Relaxed point defects in SrRb2Cl4 (I-42d)

Each is one defect in a periodic cell, named by the atoms that it adds and removes. Nearby atoms may have rearranged, and its site needn't be the most stable one. Unless it was free, the lattice is the bulk crystal's, which may come from another functional.

One Cl vacancy (Cl31Rb16Sr8, charge +1), relaxed in r2SCAN:
55
Lattice="-9.2654 9.2654 0 9.2654 9.2654 0 0 9.2654 -9.7446" pbc="T T T"
Sr 0.004 9.252 -9.51
Cl 6.422 17.88 -9.498
Cl -2.974 17.981 -9.412
Cl -6.385 19.159 -9.38
Cl 2.715 19.157 -9.285
Rb 3.658 16.181 -8.658
Rb -5.655 16.186 -8.566
Cl 0.257 16.185 -8.58
Rb 5.55 20.752 -8.599
Rb -3.683 20.927 -8.491
Cl 2.744 13.241 -7.787
Cl -2.986 14.413 -7.661
Cl 6.418 14.562 -7.685
Cl 2.842 22.517 -7.723
Sr -0.008 23.146 -7.523
Sr -0.094 13.611 -7.184
Cl -0.576 20.182 -7.082
Cl 0.591 7.488 -6.982
Cl -0.67 10.797 -6.918
Rb -2.162 17.411 -6.293
Rb 2.363 10.276 -6.105
Rb 2.37 19.589 -6.056
Rb 6.817 17.427 -6.032
Cl 3.744 16.605 -5.478
Cl 5.329 11.02 -5.281
Cl -3.934 11.052 -5.282
Cl -5.176 16.802 -5.322
Sr -4.598 13.893 -5.038
Sr 4.669 13.896 -4.779
Cl -1.639 14.509 -4.63
Cl 1.774 13.217 -4.536
Cl -7.439 13.276 -4.512
Cl 7.49 14.556 -4.391
Rb 1.036 6.981 -3.814
Rb -1.007 11.568 -3.667
Rb -0.937 20.841 -3.661
Rb 1.069 16.186 -3.575
Cl -1.761 17.84 -3.055
Cl 1.796 9.905 -2.811
Cl 1.867 19.155 -2.845
Cl -1.66 8.632 -2.708
Sr 4.708 9.258 -2.711
Sr -4.593 9.308 -2.189
Cl 4.122 15.657 -2.153
Cl 3.873 6.437 -2.119
Cl 5.336 12.113 -2.094
Cl -3.918 12.145 -2.043
Rb -6.905 12.83 -1.294
Rb 2.385 12.88 -1.256
Rb -2.352 15 -1.332
Rb -2.183 5.693 -1.09
Cl -0.641 12.347 -0.409
Cl 0.652 15.688 -0.398
Cl -0.562 2.95 -0.245
Sr -0.094 9.535 -0.147

One Cl vacancy (Cl31Rb16Sr8, charge -1), relaxed in r2SCAN:
55
Lattice="-9.2654 9.2654 0 9.2654 9.2654 0 0 9.2654 -9.7446" pbc="T T T"
Cl -2.943 17.911 -9.453
Sr 0.017 18.432 -9.531
Cl 2.943 19.183 -9.511
Cl 6.423 17.876 -9.33
Cl -6.435 19.165 -9.35
Rb -5.646 16.216 -8.517
Rb 3.566 16.246 -8.486
Rb -3.632 20.837 -8.508
Rb 5.655 20.835 -8.546
Cl 2.88 13.255 -7.669
Cl 6.37 14.54 -7.679
Cl 2.837 22.51 -7.71
Cl -2.933 14.492 -7.611
Sr -0.018 23.198 -7.385
Sr 0.037 14.078 -7.197
Cl 0.643 7.505 -6.923
Cl -0.636 11.081 -6.932
Cl -0.697 20.438 -6.867
Rb -2.314 8.267 -6.111
Rb 2.319 10.288 -6.136
Rb -2.181 17.51 -6.104
Rb 2.255 19.487 -6.122
Cl -4.017 11.035 -5.273
Cl -5.226 16.771 -5.273
Cl 5.26 11.022 -5.231
Cl 4.035 16.785 -5.18
Sr -4.617 13.901 -4.946
Sr 4.628 13.901 -4.852
Cl 1.778 13.247 -4.469
Cl -7.453 13.267 -4.477
Cl 7.488 14.53 -4.486
Cl -1.802 14.486 -4.407
Rb 1.014 6.959 -3.669
Rb 1.001 16.221 -3.696
Rb -0.991 20.854 -3.659
Rb -1 11.536 -3.622
Cl -1.805 8.578 -2.892
Cl 1.821 9.919 -2.948
Cl -1.758 17.908 -2.762
Cl 1.775 19.165 -2.791
Sr -4.62 9.225 -2.453
Sr 4.62 9.284 -2.474
Cl 3.999 6.428 -2.057
Cl 5.272 12.165 -2.08
Cl -3.998 12.084 -2.036
Cl 3.978 15.634 -2.023
Rb 2.321 3.63 -1.202
Rb -2.305 5.645 -1.183
Rb 2.301 12.865 -1.234
Rb -2.346 14.889 -1.198
Cl -0.65 2.829 -0.426
Cl 0.666 6.392 -0.449
Cl 0.614 15.636 -0.352
Cl -0.627 12.107 -0.33
Sr -0.012 18.529 -0.041

One Cl vacancy (Cl31Rb16Sr8, atomic moments summing to 0.3 μB), relaxed in r2SCAN:
55
Lattice="-9.2654 9.2654 0 9.2654 9.2654 0 0 9.2654 -9.7446" pbc="T T T"
Cl -2.886 17.905 -9.41
Cl 6.485 17.864 -9.313
Cl -6.434 19.192 -9.347
Cl 2.749 19.211 -9.31
Rb 5.615 20.781 -8.564
Rb -5.654 16.262 -8.497
Rb 3.63 16.292 -8.466
Rb -3.62 20.829 -8.485
Cl -2.903 14.484 -7.674
Cl 2.894 22.546 -7.659
Cl 2.897 13.284 -7.645
Cl 6.377 14.525 -7.64
Sr 0.01 13.876 -7.486
Sr -0.008 23.185 -7.514
Cl -0.651 11.051 -6.953
Cl -0.663 20.402 -6.887
Cl 0.689 7.407 -6.825
Rb -2.13 17.477 -6.157
Rb -2.286 8.234 -6.074
Rb 2.278 10.253 -6.105
Rb 2.259 19.521 -6.064
Cl -4.009 11.003 -5.26
Cl 5.259 10.975 -5.239
Cl -5.172 16.791 -5.22
Cl 3.982 16.768 -5.2
Sr -4.621 13.872 -5.106
Sr 4.625 13.883 -4.905
Cl -7.387 13.212 -4.418
Cl 1.833 13.17 -4.415
Cl -1.881 14.561 -4.414
Cl 7.421 14.574 -4.398
Rb -1.029 11.627 -3.708
Rb 0.99 16.128 -3.681
Rb -0.981 20.907 -3.67
Rb 1.015 6.862 -3.616
Cl -1.721 8.655 -2.803
Cl 1.73 9.861 -2.809
Cl -1.724 17.936 -2.797
Cl 1.736 19.111 -2.771
Sr 4.647 9.271 -2.674
Sr -4.633 9.244 -2.403
Cl 5.286 12.101 -2.066
Cl -3.952 12.048 -1.993
Cl 3.951 15.678 -1.993
Cl 3.918 6.537 -1.946
Rb 2.397 3.66 -1.198
Rb -2.354 5.65 -1.192
Rb 2.355 12.877 -1.196
Rb -2.405 14.925 -1.21
Cl -0.594 2.93 -0.379
Cl -0.632 12.19 -0.373
Sr -0.028 9.312 -0.273
Cl 0.597 15.642 -0.333
Cl 0.589 6.419 -0.18
Sr -0.001 18.553 -0.187
